Relaxed structures from a DFT study of an adlayer of atomic Rh on Al/Rh-terminated RhAl(110)

They can include metastable forms and reference structures, such as a clean host or a free molecule. Learned potentials proposed many of the starting structures, and made any amorphous part.

A slab (Al32Rh33), relaxed in rev-vdW-DF2 with the first 32 atoms held:
65
Lattice="10.3569 0 0 -3.4523 9.7646 0 0 0 22.5" pbc="T T F"
Rh 0.863 1.221 6
Al 3.452 1.221 6
Rh 6.042 1.221 6
Al 8.631 1.221 6
Al 0 3.662 6
Rh 2.589 3.662 6
Al 5.178 3.662 6
Rh 7.768 3.662 6
Rh -0.863 6.103 6
Al 1.726 6.103 6
Rh 4.315 6.103 6
Al 6.905 6.103 6
Al -1.726 8.544 6
Rh 0.863 8.544 6
Al 3.452 8.544 6
Rh 6.042 8.544 6
Al 0 0 8.114
Rh 2.589 0 8.114
Al 5.178 0 8.114
Rh 7.768 0 8.114
Rh -0.863 2.441 8.114
Al 1.726 2.441 8.114
Rh 4.315 2.441 8.114
Al 6.905 2.441 8.114
Al -1.726 4.882 8.114
Rh 0.863 4.882 8.114
Al 3.452 4.882 8.114
Rh 6.042 4.882 8.114
Rh -2.589 7.324 8.114
Al 0 7.324 8.114
Rh 2.589 7.324 8.114
Al 5.179 7.324 8.114
Rh 0.865 1.222 10.191
Al 3.459 1.222 10.24
Rh 6.051 1.214 10.192
Al -0.001 3.668 10.24
Rh 2.589 3.662 10.183
Al 5.179 3.655 10.24
Rh 7.768 3.662 10.186
Rh -0.872 6.109 10.192
Al 1.72 6.101 10.24
Rh 4.314 6.101 10.191
Rh 0.863 8.544 10.186
Rh 6.042 8.544 10.19
Al 8.626 1.216 10.263
Al 6.91 6.107 10.263
Al -1.728 8.538 10.263
Al 3.455 8.55 10.263
Rh 0.861 4.884 12.25
Rh 2.631 0.015 12.25
Rh 7.752 0.011 12.29
Rh 4.318 2.439 12.25
Rh -0.862 2.485 12.25
Rh 6.041 4.838 12.25
Rh -2.574 7.312 12.29
Rh 2.548 7.308 12.25
Al 5.201 0.008 12.438
Al 0.075 0.105 12.39
Al 6.905 2.417 12.438
Al 1.745 2.467 12.435
Al -1.726 4.906 12.438
Al 3.434 4.856 12.435
Al 5.104 7.217 12.389
Al -0.022 7.315 12.438
Rh 6.041 8.544 14.046

A slab (Al32Rh33, net moment 0.8 μB), relaxed in rev-vdW-DF2 with the first 32 atoms held:
65
Lattice="10.3569 0 0 -3.4523 9.7646 0 0 0 22.5" pbc="T T F"
Rh 0.863 1.221 6
Al 3.452 1.221 6
Rh 6.042 1.221 6
Al 8.631 1.221 6
Al 0 3.662 6
Rh 2.589 3.662 6
Al 5.178 3.662 6
Rh 7.768 3.662 6
Rh -0.863 6.103 6
Al 1.726 6.103 6
Rh 4.315 6.103 6
Al 6.905 6.103 6
Al -1.726 8.544 6
Rh 0.863 8.544 6
Al 3.452 8.544 6
Rh 6.042 8.544 6
Al 0 0 8.114
Rh 2.589 0 8.114
Al 5.178 0 8.114
Rh 7.768 0 8.114
Rh -0.863 2.441 8.114
Al 1.726 2.441 8.114
Rh 4.315 2.441 8.114
Al 6.905 2.441 8.114
Al -1.726 4.882 8.114
Rh 0.863 4.882 8.114
Al 3.452 4.882 8.114
Rh 6.042 4.882 8.114
Rh -2.589 7.324 8.114
Al 0 7.324 8.114
Rh 2.589 7.324 8.114
Al 5.179 7.324 8.114
Rh 0.859 1.228 10.184
Al 3.452 1.22 10.249
Rh 6.046 1.208 10.215
Al 8.634 1.224 10.232
Al -0.002 3.663 10.245
Rh 2.581 3.663 10.184
Al 5.183 3.664 10.237
Rh 7.773 3.658 10.185
Rh -0.858 6.099 10.185
Al 1.724 6.099 10.232
Rh 4.309 6.099 10.184
Al 6.902 6.105 10.248
Al -1.727 8.539 10.237
Rh 0.876 8.544 10.215
Al 3.459 8.539 10.245
Rh 6.043 8.551 10.184
Rh 2.54 0 12.241
Rh 9.485 2.429 12.245
Rh 4.299 2.487 12.241
Rh 0.871 4.895 12.245
Rh 6.054 4.873 12.249
Rh -2.576 7.315 12.249
Rh 2.65 7.298 12.287
Rh 4.36 9.715 12.286
Al 1.717 2.448 12.411
Al 6.895 2.423 12.429
Al -1.722 4.879 12.425
Al 3.473 4.907 12.44
Al 0.014 7.339 12.429
Al 6.888 9.736 12.44
Al 5.067 0.079 12.505
Al 5.223 7.292 12.524
Rh 2.922 8.917 14.235

A slab (Al32Rh36), relaxed in rev-vdW-DF2 with the first 32 atoms held:
68
Lattice="10.3569 0 0 -3.4523 9.7646 0 0 0 22.5" pbc="T T F"
Rh 0.863 1.221 6
Al 3.452 1.221 6
Rh 6.042 1.221 6
Al 8.631 1.221 6
Al 0 3.662 6
Rh 2.589 3.662 6
Al 5.178 3.662 6
Rh 7.768 3.662 6
Rh -0.863 6.103 6
Al 1.726 6.103 6
Rh 4.315 6.103 6
Al 6.905 6.103 6
Al -1.726 8.544 6
Rh 0.863 8.544 6
Al 3.452 8.544 6
Rh 6.042 8.544 6
Al 0 0 8.114
Rh 2.589 0 8.114
Al 5.178 0 8.114
Rh 7.768 0 8.114
Rh -0.863 2.441 8.114
Al 1.726 2.441 8.114
Rh 4.315 2.441 8.114
Al 6.905 2.441 8.114
Al -1.726 4.882 8.114
Rh 0.863 4.882 8.114
Al 3.452 4.882 8.114
Rh 6.042 4.882 8.114
Rh -2.589 7.324 8.114
Al 0 7.324 8.114
Rh 2.589 7.324 8.114
Al 5.179 7.324 8.114
Rh 0.86 1.223 10.165
Rh 6.046 1.218 10.203
Rh 2.592 3.66 10.165
Rh 7.763 3.665 10.203
Rh -0.859 6.1 10.203
Rh 4.312 6.105 10.165
Rh 0.859 8.547 10.203
Rh 6.044 8.542 10.165
Al 3.463 1.21 10.272
Al 8.618 1.227 10.272
Al -0.011 3.672 10.272
Al 5.191 3.655 10.272
Al 1.713 6.109 10.272
Al 6.915 6.093 10.272
Al -1.713 8.538 10.272
Al 3.442 8.554 10.272
Al -0.001 0 12.272
Rh 7.742 0.018 12.301
Al 1.726 2.442 12.272
Rh 4.365 2.406 12.295
Rh 9.444 2.477 12.295
Rh 0.838 4.9 12.301
Al 3.452 4.882 12.273
Rh 6.066 4.865 12.301
Rh -2.539 7.288 12.295
Al 5.178 7.324 12.272
Rh 2.539 7.359 12.295
Rh -0.838 9.747 12.301
Al 5.178 0 12.455
Al 6.904 2.441 12.457
Al -1.726 4.883 12.455
Al 0 7.324 12.456
Rh 0.739 1.309 14.109
Rh 2.716 3.572 14.109
Rh 4.191 6.191 14.109
Rh 6.168 8.454 14.109

A slab (Al32Rh36, net moment 0.1 μB), relaxed in rev-vdW-DF2 with the first 32 atoms held:
68
Lattice="10.3569 0 0 -3.4523 9.7646 0 0 0 22.5" pbc="T T F"
Rh 0.863 1.221 6
Al 3.452 1.221 6
Rh 6.042 1.221 6
Al 8.631 1.221 6
Al 0 3.662 6
Rh 2.589 3.662 6
Al 5.178 3.662 6
Rh 7.768 3.662 6
Rh -0.863 6.103 6
Al 1.726 6.103 6
Rh 4.315 6.103 6
Al 6.905 6.103 6
Al -1.726 8.544 6
Rh 0.863 8.544 6
Al 3.452 8.544 6
Rh 6.042 8.544 6
Al 0 0 8.114
Rh 2.589 0 8.114
Al 5.178 0 8.114
Rh 7.768 0 8.114
Rh -0.863 2.441 8.114
Al 1.726 2.441 8.114
Rh 4.315 2.441 8.114
Al 6.905 2.441 8.114
Al -1.726 4.882 8.114
Rh 0.863 4.882 8.114
Al 3.452 4.882 8.114
Rh 6.042 4.882 8.114
Rh -2.589 7.324 8.114
Al 0 7.324 8.114
Rh 2.589 7.324 8.114
Al 5.179 7.324 8.114
Rh 0.858 1.234 10.177
Al 3.457 1.225 10.218
Rh 6.054 1.208 10.183
Al 5.159 3.639 10.2
Rh 2.562 3.669 10.189
Rh 7.743 3.672 10.206
Rh -0.874 6.115 10.207
Rh 4.323 6.09 10.191
Rh 0.889 8.543 10.186
Rh 6.065 8.537 10.2
Al -1.708 8.561 10.208
Al 8.624 1.214 10.258
Al -0.019 3.68 10.251
Al 1.724 6.103 10.293
Al 6.916 6.106 10.323
Al 3.467 8.537 10.269
Rh 2.622 0.051 12.21
Rh 4.309 2.409 12.215
Rh 9.485 2.446 12.246
Rh 7.753 0.027 12.295
Rh 5.929 4.73 12.296
Rh 0.819 4.851 12.309
Rh 2.597 7.346 12.307
Al 5.195 7.34 12.321
Rh -2.454 7.468 12.31
Al 5.202 0.017 12.436
Al 0.045 0.104 12.398
Al 1.72 2.449 12.417
Al 6.903 2.394 12.443
Al 3.319 4.79 12.41
Al 8.521 4.814 12.435
Al 0.101 7.42 12.386
Rh 4.38 6.024 14.134
Rh -0.848 6.134 14.145
Rh 6.948 6.043 14.233
Rh 6.168 8.481 14.159

A slab (Al32Rh36), relaxed in rev-vdW-DF2 with the first 32 atoms held:
68
Lattice="10.3569 0 0 -3.4523 9.7646 0 0 0 22.5" pbc="T T F"
Rh 0.863 1.221 6
Al 3.452 1.221 6
Rh 6.042 1.221 6
Al 8.631 1.221 6
Al 0 3.662 6
Rh 2.589 3.662 6
Al 5.178 3.662 6
Rh 7.768 3.662 6
Rh -0.863 6.103 6
Al 1.726 6.103 6
Rh 4.315 6.103 6
Al 6.905 6.103 6
Al -1.726 8.544 6
Rh 0.863 8.544 6
Al 3.452 8.544 6
Rh 6.042 8.544 6
Al 0 0 8.114
Rh 2.589 0 8.114
Al 5.178 0 8.114
Rh 7.768 0 8.114
Rh -0.863 2.441 8.114
Al 1.726 2.441 8.114
Rh 4.315 2.441 8.114
Al 6.905 2.441 8.114
Al -1.726 4.882 8.114
Rh 0.863 4.882 8.114
Al 3.452 4.882 8.114
Rh 6.042 4.882 8.114
Rh -2.589 7.324 8.114
Al 0 7.324 8.114
Rh 2.589 7.324 8.114
Al 5.179 7.324 8.114
Rh 0.878 1.215 10.213
Al 3.47 1.248 10.204
Rh 6.051 1.222 10.18
Rh 7.771 3.627 10.165
Rh 2.58 3.689 10.195
Al 5.184 3.671 10.248
Rh -0.878 6.118 10.181
Rh 4.311 6.096 10.182
Al 6.877 6.077 10.218
Al 3.451 8.541 10.227
Rh 6.058 8.531 10.209
Rh 0.84 8.558 10.208
Al 8.662 1.212 10.271
Al 0.011 3.647 10.289
Al 1.706 6.117 10.252
Al -1.728 8.544 10.32
Rh 4.333 2.459 12.228
Al 8.656 4.8 12.194
Rh 2.603 7.339 12.236
Rh 4.29 9.732 12.241
Rh 2.679 0.131 12.29
Rh 9.504 2.385 12.334
Rh 0.895 4.947 12.301
Rh 5.996 4.884 12.272
Rh 7.663 7.218 12.299
Al 5.2 0.003 12.412
Al 6.888 2.385 12.404
Al 1.756 2.574 12.384
Al 3.466 4.909 12.437
Al 5.136 7.295 12.44
Al 0.068 7.444 12.536
Al 6.829 9.64 12.504
Rh 7.745 3.807 14.129
Rh -1.116 6.031 14.137
Rh 1.032 1.163 14.155
Rh -1.624 8.495 14.232

A slab (Al32Rh36), relaxed in rev-vdW-DF2 with the first 32 atoms held:
68
Lattice="10.3569 0 0 -3.4523 9.7646 0 0 0 22.5" pbc="T T F"
Rh 0.863 1.221 6
Al 3.452 1.221 6
Rh 6.042 1.221 6
Al 8.631 1.221 6
Al 0 3.662 6
Rh 2.589 3.662 6
Al 5.178 3.662 6
Rh 7.768 3.662 6
Rh -0.863 6.103 6
Al 1.726 6.103 6
Rh 4.315 6.103 6
Al 6.905 6.103 6
Al -1.726 8.544 6
Rh 0.863 8.544 6
Al 3.452 8.544 6
Rh 6.042 8.544 6
Al 0 0 8.114
Rh 2.589 0 8.114
Al 5.178 0 8.114
Rh 7.768 0 8.114
Rh -0.863 2.441 8.114
Al 1.726 2.441 8.114
Rh 4.315 2.441 8.114
Al 6.905 2.441 8.114
Al -1.726 4.882 8.114
Rh 0.863 4.882 8.114
Al 3.452 4.882 8.114
Rh 6.042 4.882 8.114
Rh -2.589 7.324 8.114
Al 0 7.324 8.114
Rh 2.589 7.324 8.114
Al 5.179 7.324 8.114
Rh 6.031 1.228 10.142
Rh 0.858 1.213 10.207
Rh 2.583 3.666 10.206
Rh 7.776 3.666 10.166
Rh -0.849 6.093 10.203
Rh 4.321 6.111 10.207
Rh 0.862 8.535 10.166
Rh 6.046 8.541 10.195
Al 3.431 1.23 10.269
Al 8.641 1.208 10.264
Al 0 3.657 10.286
Al 5.162 3.678 10.269
Al 1.731 6.104 10.286
Al 6.91 6.098 10.258
Al -1.72 8.54 10.258
Al 3.468 8.539 10.264
Al 5.185 0.048 12.193
Al 6.862 2.419 12.193
Rh 9.482 2.408 12.305
Rh 4.282 2.465 12.289
Rh 0.86 4.885 12.314
Rh 6.067 4.915 12.297
Rh -2.587 7.322 12.262
Rh 2.616 7.346 12.305
Rh -0.885 9.73 12.297
Rh 4.368 9.727 12.291
Al 1.642 2.322 12.405
Al -1.682 4.91 12.421
Al 3.537 5.002 12.406
Al -0.011 7.272 12.421
Al 5.203 7.334 12.454
Al 6.903 9.738 12.454
Rh 6.077 1.195 14.076
Rh 7.663 3.474 14.106
Rh 2.584 3.665 14.052
Rh 1.005 8.705 14.106

A slab (Al32Rh38), relaxed in rev-vdW-DF2 with the first 32 atoms held:
70
Lattice="10.3569 0 0 -3.4523 9.7646 0 0 0 22.5" pbc="T T F"
Rh 0.863 1.221 6
Al 3.452 1.221 6
Rh 6.042 1.221 6
Al 8.631 1.221 6
Al 0 3.662 6
Rh 2.589 3.662 6
Al 5.178 3.662 6
Rh 7.768 3.662 6
Rh -0.863 6.103 6
Al 1.726 6.103 6
Rh 4.315 6.103 6
Al 6.905 6.103 6
Al -1.726 8.544 6
Rh 0.863 8.544 6
Al 3.452 8.544 6
Rh 6.042 8.544 6
Al 0 0 8.114
Rh 2.589 0 8.114
Al 5.178 0 8.114
Rh 7.768 0 8.114
Rh -0.863 2.441 8.114
Al 1.726 2.441 8.114
Rh 4.315 2.441 8.114
Al 6.905 2.441 8.114
Al -1.726 4.882 8.114
Rh 0.863 4.882 8.114
Al 3.452 4.882 8.114
Rh 6.042 4.882 8.114
Rh -2.589 7.324 8.114
Al 0 7.324 8.114
Rh 2.589 7.324 8.114
Al 5.179 7.324 8.114
Rh 6.044 1.202 10.199
Al 8.606 1.198 10.239
Rh 0.851 1.252 10.177
Al 5.164 3.643 10.223
Rh 7.762 3.648 10.199
Rh 2.567 3.674 10.203
Rh -0.857 6.116 10.199
Al 1.74 6.122 10.223
Rh 4.337 6.091 10.203
Rh 6.053 8.513 10.177
Al -1.701 8.566 10.239
Rh 0.861 8.562 10.199
Al 3.436 1.228 10.252
Al -0.005 3.668 10.29
Al 6.909 6.097 10.29
Al 3.468 8.537 10.252
Al 0 0 12.197
Rh 4.304 2.442 12.235
Rh 2.601 7.323 12.235
Rh 2.618 0.041 12.291
Rh 9.432 2.377 12.293
Rh 5.983 4.802 12.303
Al -1.726 4.882 12.291
Rh 0.922 4.963 12.303
Rh -2.527 7.388 12.293
Rh 4.287 9.724 12.291
Al 5.178 0 12.435
Al 3.452 4.882 12.434
Al 6.844 2.341 12.458
Al 1.757 2.515 12.504
Al 5.148 7.25 12.503
Al 0.061 7.424 12.458
Rh 0.629 1.158 14.197
Rh 7.839 3.693 14.206
Rh -0.935 6.071 14.206
Rh 6.275 8.606 14.197
Rh 0.09 3.633 14.361
Rh 6.814 6.132 14.361

A slab (Al32Rh38), relaxed in rev-vdW-DF2 with the first 32 atoms held:
70
Lattice="10.3569 0 0 -3.4523 9.7646 0 0 0 22.5" pbc="T T F"
Rh 0.863 1.221 6
Al 3.452 1.221 6
Rh 6.042 1.221 6
Al 8.631 1.221 6
Al 0 3.662 6
Rh 2.589 3.662 6
Al 5.178 3.662 6
Rh 7.768 3.662 6
Rh -0.863 6.103 6
Al 1.726 6.103 6
Rh 4.315 6.103 6
Al 6.905 6.103 6
Al -1.726 8.544 6
Rh 0.863 8.544 6
Al 3.452 8.544 6
Rh 6.042 8.544 6
Al 0 0 8.114
Rh 2.589 0 8.114
Al 5.178 0 8.114
Rh 7.768 0 8.114
Rh -0.863 2.441 8.114
Al 1.726 2.441 8.114
Rh 4.315 2.441 8.114
Al 6.905 2.441 8.114
Al -1.726 4.882 8.114
Rh 0.863 4.882 8.114
Al 3.452 4.882 8.114
Rh 6.042 4.882 8.114
Rh -2.589 7.324 8.114
Al 0 7.324 8.114
Rh 2.589 7.324 8.114
Al 5.179 7.324 8.114
Rh 0.871 1.239 10.188
Al 3.467 1.227 10.232
Rh 6.057 1.207 10.19
Rh 2.589 3.661 10.188
Rh 7.771 3.657 10.207
Rh -0.875 6.119 10.211
Al 1.721 6.101 10.244
Rh 4.324 6.083 10.205
Al 6.874 6.069 10.234
Rh 0.863 8.544 10.196
Al -1.696 8.578 10.211
Rh 6.029 8.55 10.157
Al 8.63 1.224 10.301
Al 5.18 3.647 10.251
Al -0.003 3.659 10.271
Al 3.462 8.535 10.264
Rh 7.669 7.417 12.142
Rh 4.312 2.417 12.247
Rh 2.656 0.008 12.281
Al 10.316 0.094 12.292
Rh -0.842 2.479 12.341
Rh 6.007 4.826 12.34
Rh 0.939 4.858 12.274
Rh 2.572 7.296 12.253
Rh 4.269 9.715 12.32
Al 6.861 2.336 12.403
Al 3.46 4.852 12.44
Al -1.676 4.953 12.361
Al 1.725 9.727 12.436
Al 1.752 2.476 12.456
Al 5.074 7.207 12.5
Al 0.026 7.329 12.497
Rh 1.094 0.939 14.233
Rh 7.815 3.638 14.184
Rh 6.258 8.467 14.155
Rh 7.379 6.117 14.327
Rh -1.496 8.212 14.342
Rh -0.455 5.759 14.361

A slab (Al32Rh38), relaxed in rev-vdW-DF2 with the first 32 atoms held:
70
Lattice="10.3569 0 0 -3.4523 9.7646 0 0 0 22.5" pbc="T T F"
Rh 0.863 1.221 6
Al 3.452 1.221 6
Rh 6.042 1.221 6
Al 8.631 1.221 6
Al 0 3.662 6
Rh 2.589 3.662 6
Al 5.178 3.662 6
Rh 7.768 3.662 6
Rh -0.863 6.103 6
Al 1.726 6.103 6
Rh 4.315 6.103 6
Al 6.905 6.103 6
Al -1.726 8.544 6
Rh 0.863 8.544 6
Al 3.452 8.544 6
Rh 6.042 8.544 6
Al 0 0 8.114
Rh 2.589 0 8.114
Al 5.178 0 8.114
Rh 7.768 0 8.114
Rh -0.863 2.441 8.114
Al 1.726 2.441 8.114
Rh 4.315 2.441 8.114
Al 6.905 2.441 8.114
Al -1.726 4.882 8.114
Rh 0.863 4.882 8.114
Al 3.452 4.882 8.114
Rh 6.042 4.882 8.114
Rh -2.589 7.324 8.114
Al 0 7.324 8.114
Rh 2.589 7.324 8.114
Al 5.179 7.324 8.114
Rh 0.873 1.227 10.193
Al 3.457 1.245 10.228
Rh 6.044 1.219 10.192
Al 8.622 1.197 10.244
Rh 7.773 3.632 10.18
Rh 2.571 3.684 10.21
Rh -0.853 6.109 10.193
Al 1.731 6.127 10.228
Rh 4.318 6.101 10.192
Al 6.896 6.079 10.244
Rh 6.048 8.514 10.18
Rh 0.845 8.567 10.21
Al 0.008 3.657 10.286
Al 5.179 3.669 10.252
Al -1.717 8.539 10.285
Al 3.453 8.551 10.252
Rh 4.312 2.455 12.239
Al 8.578 4.831 12.246
Rh 2.586 7.338 12.239
Al 6.852 9.714 12.246
Rh 2.616 0.09 12.316
Rh 9.477 2.373 12.29
Rh 5.987 4.875 12.283
Rh 0.89 4.973 12.315
Rh 7.751 7.255 12.29
Rh 4.261 9.757 12.283
Al 5.178 0.009 12.429
Al 6.85 2.414 12.448
Al 3.451 4.892 12.429
Al 5.124 7.297 12.449
Al 1.758 2.54 12.469
Al 0.032 7.422 12.469
Rh 0.76 1.094 14.177
Rh 8.068 3.573 14.212
Rh -0.966 5.976 14.177
Rh 6.345 8.456 14.213
Rh 0.294 3.578 14.416
Rh -1.431 8.46 14.416

A slab (Al32Rh38), relaxed in rev-vdW-DF2 with the first 32 atoms held:
70
Lattice="10.3569 0 0 -3.4523 9.7646 0 0 0 22.5" pbc="T T F"
Rh 0.863 1.221 6
Al 3.452 1.221 6
Rh 6.042 1.221 6
Al 8.631 1.221 6
Al 0 3.662 6
Rh 2.589 3.662 6
Al 5.178 3.662 6
Rh 7.768 3.662 6
Rh -0.863 6.103 6
Al 1.726 6.103 6
Rh 4.315 6.103 6
Al 6.905 6.103 6
Al -1.726 8.544 6
Rh 0.863 8.544 6
Al 3.452 8.544 6
Rh 6.042 8.544 6
Al 0 0 8.114
Rh 2.589 0 8.114
Al 5.178 0 8.114
Rh 7.768 0 8.114
Rh -0.863 2.441 8.114
Al 1.726 2.441 8.114
Rh 4.315 2.441 8.114
Al 6.905 2.441 8.114
Al -1.726 4.882 8.114
Rh 0.863 4.882 8.114
Al 3.452 4.882 8.114
Rh 6.042 4.882 8.114
Rh -2.589 7.324 8.114
Al 0 7.324 8.114
Rh 2.589 7.324 8.114
Al 5.179 7.324 8.114
Rh 0.873 1.21 10.213
Rh 6.029 1.225 10.161
Al 8.66 1.264 10.177
Rh 2.597 3.637 10.185
Al 0.004 3.662 10.241
Rh 7.766 3.68 10.192
Rh -0.865 6.106 10.19
Al 1.718 6.079 10.23
Rh 4.309 6.098 10.186
Rh 0.868 8.52 10.202
Rh 6.037 8.565 10.213
Al 3.457 1.21 10.28
Al 5.182 3.66 10.296
Al 6.9 6.107 10.256
Al -1.72 8.546 10.277
Al 3.434 8.52 10.26
Rh 7.75 0.195 12.152
Rh 0.844 4.841 12.242
Rh 4.297 2.435 12.322
Rh 9.49 2.439 12.279
Rh 6.065 4.922 12.317
Rh 2.558 7.191 12.29
Rh -2.532 7.269 12.282
Al 5.177 7.378 12.326
Al 1.695 9.749 12.328
Rh -0.88 9.757 12.31
Al 1.708 2.41 12.445
Al 6.929 2.619 12.442
Al 3.405 4.769 12.374
Al -1.711 4.867 12.446
Al -0.027 7.272 12.484
Al -3.41 9.717 12.53
Rh 6.233 1.134 14.157
Rh 4.305 6.045 14.17
Rh 1.213 8.415 14.246
Rh 3.832 8.546 14.258
Rh 8.926 0.731 14.386
Rh 6.361 8.039 14.36

A slab (Al32Rh40), relaxed in rev-vdW-DF2 with the first 32 atoms held:
72
Lattice="10.3569 0 0 -3.4523 9.7646 0 0 0 22.5" pbc="T T F"
Rh 0.863 1.221 6
Al 3.452 1.221 6
Rh 6.042 1.221 6
Al 8.631 1.221 6
Al 0 3.662 6
Rh 2.589 3.662 6
Al 5.178 3.662 6
Rh 7.768 3.662 6
Rh -0.863 6.103 6
Al 1.726 6.103 6
Rh 4.315 6.103 6
Al 6.905 6.103 6
Al -1.726 8.544 6
Rh 0.863 8.544 6
Al 3.452 8.544 6
Rh 6.042 8.544 6
Al 0 0 8.114
Rh 2.589 0 8.114
Al 5.178 0 8.114
Rh 7.768 0 8.114
Rh -0.863 2.441 8.114
Al 1.726 2.441 8.114
Rh 4.315 2.441 8.114
Al 6.905 2.441 8.114
Al -1.726 4.882 8.114
Rh 0.863 4.882 8.114
Al 3.452 4.882 8.114
Rh 6.042 4.882 8.114
Rh -2.589 7.324 8.114
Al 0 7.324 8.114
Rh 2.589 7.324 8.114
Al 5.179 7.324 8.114
Rh 0.859 1.228 10.177
Rh 6.037 1.229 10.176
Al 3.471 1.255 10.244
Al 8.649 1.255 10.245
Rh 2.614 3.656 10.203
Rh 7.793 3.657 10.203
Rh -0.861 6.103 10.199
Al 1.728 6.096 10.238
Rh 4.318 6.103 10.199
Al 6.906 6.096 10.238
Al -1.749 8.517 10.213
Rh 0.839 8.532 10.21
Al 3.429 8.516 10.212
Rh 6.018 8.532 10.211
Al 0.021 3.66 10.259
Al 5.2 3.66 10.259
Rh 2.476 0.044 12.184
Rh 7.653 0.044 12.183
Rh 0.899 4.898 12.25
Rh 6.077 4.897 12.25
Rh -0.819 2.486 12.345
Rh 4.358 2.485 12.345
Rh -2.542 7.276 12.288
Rh 2.637 7.276 12.287
Al 1.605 9.716 12.339
Al 6.784 9.717 12.34
Al -1.681 4.892 12.429
Al 3.498 4.891 12.429
Al 1.819 2.558 12.513
Al 6.998 2.558 12.513
Al 0.026 7.281 12.512
Al 5.205 7.281 12.512
Rh 0.987 1.041 14.189
Rh 6.165 1.04 14.189
Rh 3.585 0.803 14.415
Rh 8.763 0.803 14.414
Rh 1.368 8.311 14.386
Rh 6.547 8.312 14.387
Rh -1.239 8.412 14.402
Rh 3.94 8.413 14.402

A slab (Al32Rh40), relaxed in rev-vdW-DF2 with the first 32 atoms held:
72
Lattice="10.3569 0 0 -3.4523 9.7646 0 0 0 22.5" pbc="T T F"
Rh 0.863 1.221 6
Al 3.452 1.221 6
Rh 6.042 1.221 6
Al 8.631 1.221 6
Al 0 3.662 6
Rh 2.589 3.662 6
Al 5.178 3.662 6
Rh 7.768 3.662 6
Rh -0.863 6.103 6
Al 1.726 6.103 6
Rh 4.315 6.103 6
Al 6.905 6.103 6
Al -1.726 8.544 6
Rh 0.863 8.544 6
Al 3.452 8.544 6
Rh 6.042 8.544 6
Al 0 0 8.114
Rh 2.589 0 8.114
Al 5.178 0 8.114
Rh 7.768 0 8.114
Rh -0.863 2.441 8.114
Al 1.726 2.441 8.114
Rh 4.315 2.441 8.114
Al 6.905 2.441 8.114
Al -1.726 4.882 8.114
Rh 0.863 4.882 8.114
Al 3.452 4.882 8.114
Rh 6.042 4.882 8.114
Rh -2.589 7.324 8.114
Al 0 7.324 8.114
Rh 2.589 7.324 8.114
Al 5.179 7.324 8.114
Rh 6.033 1.208 10.203
Al 8.603 1.201 10.234
Rh 0.847 1.25 10.178
Al 5.169 3.629 10.234
Rh 2.556 3.668 10.178
Rh 7.763 3.654 10.219
Rh -0.858 6.11 10.219
Al 1.735 6.136 10.234
Rh 4.349 6.097 10.178
Rh 6.058 8.514 10.178
Al -1.698 8.564 10.234
Rh 0.872 8.557 10.203
Al 3.443 1.227 10.259
Al -0.019 3.675 10.307
Al 6.923 6.09 10.307
Al 3.462 8.537 10.259
Al 0 0 12.218
Al 3.452 4.882 12.218
Rh 2.621 0.02 12.282
Rh 4.307 2.404 12.282
Rh 9.403 2.36 12.307
Rh 5.996 4.769 12.307
Rh 0.909 4.995 12.307
Rh -2.498 7.404 12.307
Rh 2.598 7.36 12.282
Rh 4.284 9.745 12.282
Al 1.717 2.448 12.404
Al -1.726 4.882 12.38
Al 5.187 7.317 12.404
Al 5.179 0 12.456
Al 6.833 2.339 12.465
Al 0.072 7.425 12.465
Rh 0.653 1.172 14.205
Rh 2.565 3.876 14.205
Rh 4.341 5.887 14.205
Rh 6.254 8.592 14.205
Rh 0.021 3.647 14.341
Rh 7.764 3.656 14.284
Rh -0.859 6.108 14.284
Rh 6.884 6.117 14.341

A slab (Al32Rh40), relaxed in rev-vdW-DF2 with the first 32 atoms held:
72
Lattice="10.3569 0 0 -3.4523 9.7646 0 0 0 22.5" pbc="T T F"
Rh 0.863 1.221 6
Al 3.452 1.221 6
Rh 6.042 1.221 6
Al 8.631 1.221 6
Al 0 3.662 6
Rh 2.589 3.662 6
Al 5.178 3.662 6
Rh 7.768 3.662 6
Rh -0.863 6.103 6
Al 1.726 6.103 6
Rh 4.315 6.103 6
Al 6.905 6.103 6
Al -1.726 8.544 6
Rh 0.863 8.544 6
Al 3.452 8.544 6
Rh 6.042 8.544 6
Al 0 0 8.114
Rh 2.589 0 8.114
Al 5.178 0 8.114
Rh 7.768 0 8.114
Rh -0.863 2.441 8.114
Al 1.726 2.441 8.114
Rh 4.315 2.441 8.114
Al 6.905 2.441 8.114
Al -1.726 4.882 8.114
Rh 0.863 4.882 8.114
Al 3.452 4.882 8.114
Rh 6.042 4.882 8.114
Rh -2.589 7.324 8.114
Al 0 7.324 8.114
Rh 2.589 7.324 8.114
Al 5.179 7.324 8.114
Rh 0.857 1.223 10.185
Rh 6.04 1.214 10.19
Al 8.612 1.19 10.231
Rh 7.789 3.641 10.202
Rh 2.584 3.669 10.211
Rh -0.866 6.106 10.198
Al 1.738 6.14 10.222
Rh 4.318 6.102 10.189
Al 6.903 6.06 10.212
Rh 6.031 8.526 10.171
Al -1.721 8.577 10.248
Rh 0.852 8.572 10.22
Al 3.448 1.259 10.255
Al 0.005 3.64 10.261
Al 5.202 3.656 10.26
Al 3.427 8.539 10.285
Rh 0.893 4.957 12.216
Rh 7.704 7.295 12.193
Rh 7.686 0.03 12.288
Rh 2.586 0.125 12.322
Rh 9.482 2.344 12.279
Rh 4.397 2.426 12.273
Rh 6.147 4.85 12.308
Al 3.563 4.86 12.319
Rh 2.517 7.3 12.349
Al -0.061 7.434 12.35
Al 5.078 7.376 12.33
Al 6.821 9.686 12.336
Al -1.639 4.806 12.427
Al 6.945 2.464 12.461
Al 1.698 9.746 12.47
Al 1.857 2.615 12.686
Rh 0.69 1.15 14.207
Rh 4.669 5.95 14.198
Rh 2.285 4.599 14.341
Rh 6.358 8.16 14.263
Rh -1.418 8.299 14.347
Rh -0.278 3.719 14.377
Rh 7.936 5.929 14.418
Rh 0.224 6.209 14.414
